Relaxed surfaces of Ga3AlO6 (P21/m)

Miller indices refer to the conventional cell with roughly a = 12.1 Å, b = 3.0 Å, c = 5.8 Å, beta = 103.9°. A slab's termination, or an adsorbate's site, needn't be the most stable one. Unless it was free, the lattice is the bulk crystal's, which may come from another functional.

A (100) slab (2 Al, 6 Ga and 12 O atoms), relaxed in r2SCAN:
20
Lattice="2.996 0 0 0 5.7663 0 0 0 23.8766" pbc="T T F"
O 0.749 0.886 7.011
O 0.749 3.401 7.029
Ga 2.247 2.141 7.281
Ga 0.749 5.031 7.92
O 2.247 5.04 9.01
O 2.247 2.117 9.172
Ga 0.749 2.154 10.214
Al 2.247 4.966 10.874
O 0.749 3.799 11.003
O 0.749 0.505 11.069
O 2.247 5.159 12.807
O 2.247 1.864 12.873
Al 0.749 0.698 13.003
Ga 2.247 3.509 13.663
O 0.749 3.546 14.705
O 0.749 0.624 14.867
Ga 2.247 0.632 15.956
Ga 0.749 3.523 16.595
O 2.247 2.263 16.847
O 2.247 4.777 16.866
